Relaxed surfaces of V4O5 (I4/m)

Miller indices refer to the conventional cell with roughly a = 6.6 Å, c = 4.1 Å. A slab's termination, or an adsorbate's site, needn't be the most stable one. Unless it was free, the lattice is the bulk crystal's, which may come from another functional.

A (001) slab (30 O and 24 V atoms), relaxed in r2SCAN:
54
Lattice="6.4745 0 0 0.0184 6.6093 0 0 0 25.0248" pbc="T T F"
O 3.246 3.305 7.023
O 2.035 0.611 7.281
V 3.917 1.394 7.337
O 5.806 2.163 7.295
O 0.685 4.446 7.296
V 2.574 5.216 7.336
O 4.456 5.999 7.28
V 1.365 2.511 7.351
V 5.126 4.099 7.352
V 1.852 0.752 9.345
V 4.64 5.856 9.344
O 0 -0.001 9.377
O 3.915 1.169 9.364
V 5.847 1.895 9.353
O 1.245 2.71 9.381
O 5.248 3.898 9.382
V 0.646 4.714 9.353
O 2.577 5.439 9.364
O 2.012 0.605 11.459
V 3.883 1.411 11.47
O 5.812 2.131 11.47
V 1.398 2.556 11.48
O 3.247 3.304 11.465
V 5.096 4.053 11.48
O 0.681 4.477 11.47
V 2.61 5.197 11.47
O 4.481 6.003 11.458
V 1.849 0.748 13.545
V 4.644 5.86 13.545
O 0 -0.001 13.56
O 3.909 1.172 13.555
V 5.838 1.893 13.555
O 1.235 2.698 13.567
O 5.259 3.91 13.566
V 0.655 4.715 13.554
O 2.584 5.436 13.555
O 2.002 0.594 15.643
O 3.246 3.304 15.648
O 4.491 6.014 15.643
V 3.874 1.409 15.672
O 5.805 2.135 15.661
V 1.394 2.552 15.681
V 5.099 4.057 15.679
O 0.687 4.474 15.661
V 2.619 5.199 15.672
V 1.88 0.794 17.673
O 3.913 1.141 17.729
V 5.802 1.911 17.688
O 1.21 2.694 17.745
O 5.282 3.915 17.744
V 0.689 4.698 17.688
O 2.578 5.468 17.729
V 4.611 5.816 17.674
O 6.474 0 18.001

A (130) slab (25 O and 20 V atoms), relaxed in r2SCAN:
45
Lattice="4.1859 0 0 2.093 10.2673 0 0 0 23.1916" pbc="T T F"
O 2.093 10.131 7.182
V 4.186 1.904 7.434
V 2.093 4.298 7.397
O 2.093 6.148 7.391
O 4.186 8.291 7.381
O 2.093 2.052 7.498
O 4.186 3.998 7.519
V 2.093 8.123 7.556
V 4.186 10.241 7.591
O 2.093 4.065 9.375
V 2.093 6.133 9.42
V 4.186 8.26 9.394
O 4.186 2.09 9.459
O 2.093 8.166 9.548
O 4.186 10.262 9.533
V 2.093 2.001 9.627
V 4.186 4.116 9.58
O 4.186 6.182 9.656
V 2.093 0 11.52
V 4.186 2.153 11.495
O 2.093 6.245 11.533
O 4.186 8.211 11.456
O 4.186 4.137 11.6
O 4.186 0.062 11.743
O 2.093 2.028 11.666
V 4.186 6.12 11.704
V 2.093 8.274 11.68
O 4.186 2.091 13.543
V 4.186 4.157 13.619
V 2.093 6.272 13.572
O 2.093 0.107 13.651
O 4.186 6.184 13.74
O 2.093 8.279 13.666
V 4.186 0.013 13.805
V 2.093 2.141 13.779
O 2.093 4.209 13.824
V 2.093 0.151 15.643
V 2.093 8.299 15.609
O 4.186 4.276 15.681
O 2.093 6.221 15.701
O 2.093 2.126 15.809
V 2.093 3.976 15.802
V 4.186 6.37 15.765
O 2.093 10.249 15.818
O 4.186 8.41 16.018

A (211) slab (25 O and 20 V atoms), relaxed in r2SCAN:
45
Lattice="5.0834 0 0 -2.4984 7.384 0 0 0 26.6944" pbc="T T F"
V 1.8 3.071 7.593
V 2.53 7.373 8.278
O -1.683 5.856 8.536
O 0.897 1.616 8.58
O 0.81 4.364 8.632
O 0.765 7.382 8.616
O 3.358 2.885 8.678
V 0.017 5.86 9.627
V -0.107 2.946 9.837
V 2.58 4.492 9.752
V 2.536 1.427 9.856
O 4.237 1.458 10.932
O 1.63 3.023 10.917
O -0.783 4.543 10.95
O -0.803 7.308 10.977
O 1.61 5.821 11.053
V 0.817 1.553 12.043
V 3.383 0.093 12.123
V -1.771 5.866 12.198
V 0.816 4.388 12.285
O 0.009 0.13 13.28
O -0.055 6.022 13.295
O 2.4 1.414 13.426
O -0.034 2.906 13.411
O 2.497 4.464 13.353
V -0.905 4.54 14.421
V 1.682 3.062 14.509
V 4.11 1.451 14.583
V -0.906 7.375 14.663
O 0.714 1.62 15.73
O 3.385 3.107 15.654
O 3.256 0.086 15.774
O 0.694 4.385 15.757
O -1.718 5.905 15.79
V 4.956 0.117 16.851
V 0.018 5.982 16.869
V 2.415 4.436 16.955
V -0.106 3.068 17.079
O 1.637 6.043 18.028
O 4.229 1.545 18.091
O -0.898 4.564 18.074
O -0.986 7.311 18.127
O 1.594 3.072 18.171
V 2.465 1.555 18.428
V -1.888 5.857 19.113

A (100) slab (20 O and 16 V atoms), relaxed in r2SCAN:
36
Lattice="4.1859 0 0 0 6.6094 0 0 0 27.0521" pbc="T T F"
O 2.093 2.885 7.335
V 0 2.726 7.464
O 0 4.587 8.042
V 2.093 4.732 8.156
O 2.093 6.503 8.589
V 2.093 1.82 9.207
O 0 2.086 9.353
O 2.093 3.908 9.907
V 0 4.039 10.072
V 2.093 5.889 10.499
O 0 5.988 10.693
O 2.093 1.161 11.209
V 0 1.403 11.281
O 0 3.291 11.923
V 0 5.179 12.559
O 2.093 5.424 12.571
O 0 0.586 13.139
V 2.093 0.74 13.274
V 0 2.538 13.779
O 2.093 2.692 13.914
O 0 4.463 14.482
V 2.093 4.708 14.493
O 2.093 6.597 15.129
V 2.093 1.875 15.771
O 0 2.117 15.844
O 2.093 3.9 16.359
V 0 3.998 16.554
V 2.093 5.848 16.981
O 0 5.979 17.145
O 2.093 1.192 17.699
V 0 1.458 17.845
O 0 3.385 18.463
V 0 5.155 18.896
O 2.093 5.3 19.01
V 2.093 0.552 19.588
O 0 0.393 19.718
